Relaxed point defects in ZnBeSe2 (Pmc21)

Each is one defect in a periodic cell, named by the atoms that it adds and removes. Nearby atoms may have rearranged, and its site needn't be the most stable one. Unless it was free, the lattice is the bulk crystal's, which may come from another functional.

Be in place of one Se atom (Be33Se63Zn32, charge -1, atomic moments summing to 0.6 μB), loosely relaxed in r2SCAN:
128
Lattice="-7.6086 0 6.2791 7.6086 0 6.2791 0 26.6157 0" pbc="T T T"
Zn -0.004 14.459 0.013
Zn 0.08 1.038 0.368
Se -1.932 4.86 2.243
Se -1.91 10.948 2.234
Se 1.908 10.957 2.232
Se -1.9 17.584 2.238
Se 1.909 17.581 2.236
Se 0.017 21.061 2.243
Se 1.849 4.665 2.264
Be -0.865 1.012 2.392
Se -1.868 24.047 2.414
Se 1.882 24.15 2.411
Se 0.01 7.867 2.46
Se 0.001 14.491 2.454
Zn -0.02 25.642 2.895
Zn 1.079 2.244 3.004
Be 3.759 5.611 3.118
Be 0.014 5.723 3.078
Be -1.913 8.892 3.124
Be 1.91 8.9 3.123
Be -1.903 15.545 3.122
Be 1.908 15.542 3.122
Zn 0.01 18.802 3.138
Be -1.894 21.986 3.106
Be 1.897 22.056 3.106
Zn -3.704 25.421 3.131
Zn 3.775 25.472 3.137
Zn -3.815 12.143 3.155
Zn -0.003 12.142 3.154
Zn 3.815 12.143 3.155
Zn -1.346 2.852 3.448
Se -3.819 5.512 5.415
Se -0.005 5.51 5.402
Se 3.791 5.488 5.404
Se -5.71 9.015 5.376
Se -1.911 9.001 5.379
Se 1.902 9.007 5.379
Se 5.695 8.999 5.377
Se -5.708 15.66 5.373
Se -1.899 15.666 5.373
Se 1.9 15.661 5.373
Se 5.705 15.666 5.373
Se -5.692 21.888 5.379
Se -1.895 21.9 5.394
Se 1.908 21.913 5.39
Se 5.71 21.89 5.376
Se 0.025 25.524 5.447
Se 1.907 2.421 5.51
Se -3.789 25.503 5.542
Se -5.731 2.412 5.584
Se 5.808 2.435 5.571
Se -3.806 12.111 5.597
Se -0.006 12.105 5.596
Se 3.802 12.109 5.597
Se -3.799 18.784 5.596
Se 0.006 18.789 5.596
Se 3.803 18.786 5.589
Se 3.848 25.502 5.557
Se -1.923 2.478 5.747
Be 1.892 4.503 6.243
Be 5.711 4.536 6.237
Be -3.795 20.946 6.238
Be 3.806 20.946 6.23
Be 0.008 20.955 6.234
Zn -1.845 24.241 6.227
Zn 1.899 24.251 6.234
Zn 3.859 1.229 6.304
Be -5.715 4.538 6.281
Be -1.915 4.584 6.331
Zn -3.819 7.777 6.291
Zn -0.001 7.78 6.279
Zn 3.795 7.757 6.278
Zn 7.608 7.787 6.278
Be -1.907 11.041 6.262
Be 1.898 11.048 6.26
Be 5.701 11.043 6.26
Be -5.709 11.053 6.26
Zn -3.802 14.461 6.29
Zn -0.002 14.455 6.291
Zn 3.804 14.459 6.291
Be -5.703 17.718 6.262
Be -1.897 17.723 6.263
Be 1.903 17.72 6.263
Be 5.706 17.723 6.263
Zn -5.671 24.181 6.275
Zn 5.731 24.183 6.289
Zn -3.845 1.17 6.403
Zn 0.042 1.171 6.36
Se 1.927 4.656 8.545
Se -1.906 10.919 8.513
Se 1.887 10.951 8.511
Se -1.898 17.597 8.517
Se 1.895 17.584 8.517
Se -3.801 21.097 8.528
Se 0.007 21.11 8.526
Se 3.801 21.061 8.525
Se -1.917 4.703 8.587
Se 4.319 1.131 8.721
Se -3.821 7.79 8.748
Se 0 7.786 8.741
Se 3.774 7.844 8.741
Se -3.797 14.49 8.732
Se -0.006 14.488 8.733
Se 3.8 14.491 8.733
Se -1.904 24.181 8.663
Se 1.951 24.169 8.667
Se 0.076 1.13 8.755
Se -4.083 1.183 8.783
Zn -1.998 2.361 9.436
Be 0.005 5.618 9.406
Be 3.776 5.697 9.401
Be -1.911 8.852 9.401
Be 1.883 8.894 9.4
Zn -0.018 12.141 9.435
Be 1.896 15.545 9.401
Be -1.901 15.555 9.401
Zn -3.803 18.824 9.409
Zn 0.002 18.834 9.41
Zn 3.798 18.801 9.418
Be -1.902 22.073 9.374
Be 1.924 22.059 9.374
Zn 0.031 25.412 9.425
Zn 2.107 2.356 9.453
Se 0.008 5.518 11.685
Se 0.034 25.434 11.807
Se -0.007 12.11 11.877
Se 0.004 18.782 11.868
Be 0.007 20.94 12.507

Be in place of one Se atom (Be33Se63Zn32, charge -3, atomic moments summing to 0.5 μB), loosely relaxed in r2SCAN:
128
Lattice="-7.6086 0 6.2791 7.6086 0 6.2791 0 26.6157 0" pbc="T T T"
Zn 0.001 14.451 0.011
Zn 0.024 1.366 0.372
Be -0.961 0.845 2.23
Se 1.888 4.735 2.213
Se -1.919 4.823 2.21
Se -1.912 10.962 2.224
Se 1.902 10.974 2.222
Se 1.92 17.573 2.249
Se -1.895 17.577 2.252
Se 0.021 21.036 2.278
Se 0.005 7.876 2.437
Se 0.004 14.498 2.454
Se -1.821 24.036 2.481
Se 1.874 24.104 2.471
Zn 0.979 1.531 2.845
Be 0.037 5.677 3.025
Be -1.907 8.885 3.107
Be 1.903 8.898 3.105
Zn -0.007 12.144 3.139
Be -1.899 15.55 3.127
Be 1.911 15.547 3.127
Be -1.895 21.994 3.136
Be 1.913 22.048 3.139
Zn 0.038 25.74 3.137
Zn -3.808 18.805 3.155
Zn 0.018 18.802 3.155
Zn 3.817 18.826 3.154
Zn -3.673 25.431 3.154
Zn 3.765 25.454 3.161
Zn -1.167 2.707 3.367
Se -3.802 5.54 5.363
Se -0.004 5.514 5.361
Se 3.769 5.53 5.364
Se -5.714 9.033 5.364
Se -1.904 9.026 5.363
Se 1.891 9.034 5.363
Se 5.697 9.022 5.366
Se -5.705 15.66 5.38
Se -1.897 15.664 5.381
Se 1.906 15.662 5.38
Se 5.711 15.664 5.38
Se -5.687 21.898 5.43
Se -1.893 21.887 5.432
Se 1.922 21.894 5.428
Se 5.722 21.9 5.429
Se 1.902 2.417 5.482
Se -5.722 2.496 5.482
Se 5.711 2.518 5.454
Se -3.805 12.118 5.584
Se -0.006 12.12 5.582
Se 3.8 12.118 5.583
Se -3.795 18.776 5.616
Se 0.011 18.784 5.616
Se 3.813 18.778 5.613
Se -3.788 25.499 5.572
Se 0.032 25.462 5.621
Se 3.855 25.501 5.584
Se -1.938 2.48 5.704
Be 1.889 4.481 6.221
Be 5.678 4.559 6.202
Be -5.71 11.049 6.249
Be 1.894 11.048 6.25
Zn 3.829 1.275 6.342
Be -5.694 4.567 6.264
Be -1.915 4.572 6.286
Zn -0.002 7.746 6.251
Zn -3.811 7.763 6.262
Zn 3.783 7.753 6.258
Be -1.904 11.042 6.251
Be 5.697 11.04 6.251
Zn -3.8 14.454 6.288
Zn 0.002 14.454 6.29
Zn 3.808 14.453 6.289
Be -5.697 17.721 6.275
Be -1.892 17.725 6.278
Be 1.908 17.723 6.277
Be 5.714 17.724 6.276
Be -3.791 20.956 6.266
Be 0.015 20.968 6.266
Be 3.821 20.958 6.262
Zn -1.878 24.25 6.311
Zn -5.711 24.257 6.335
Zn 1.946 24.25 6.315
Zn -3.891 1.221 6.376
Zn 0.04 1.208 6.374
Zn 5.776 24.263 6.356
Se 1.91 4.692 8.504
Se -1.919 4.752 8.529
Se -1.901 10.949 8.503
Se 1.891 10.96 8.502
Se -1.888 17.588 8.532
Se 1.896 17.578 8.531
Se 3.806 21.045 8.558
Se -3.787 21.071 8.56
Se 0.017 21.1 8.562
Se 4.269 1.11 8.718
Se -3.814 7.846 8.719
Se -0.005 7.827 8.715
Se 3.785 7.859 8.72
Se -3.795 14.498 8.731
Se 0.001 14.495 8.734
Se 3.805 14.498 8.732
Se -1.906 24.141 8.731
Se 1.97 24.143 8.735
Se -4.113 1.136 8.753
Se 0.001 1.133 8.76
Zn 2.102 2.287 9.341
Zn -2.063 2.361 9.336
Be -3.87 5.639 9.336
Be 3.793 5.666 9.349
Be 0.005 5.624 9.364
Be -1.912 8.869 9.389
Be 1.888 8.884 9.388
Zn -3.798 12.145 9.418
Zn -0.009 12.144 9.423
Zn 3.793 12.145 9.419
Be 1.901 15.549 9.406
Be -1.895 15.556 9.406
Zn 0.007 18.85 9.433
Be -1.897 22.068 9.43
Be 1.936 22.067 9.427
Zn 0.03 25.428 9.473
Se -0.001 5.533 11.642
Se 0.039 25.512 11.841
Se -0.007 12.115 11.864
Se 0.009 18.779 11.89
Zn -0.003 7.757 12.537
Be 0.015 20.957 12.542
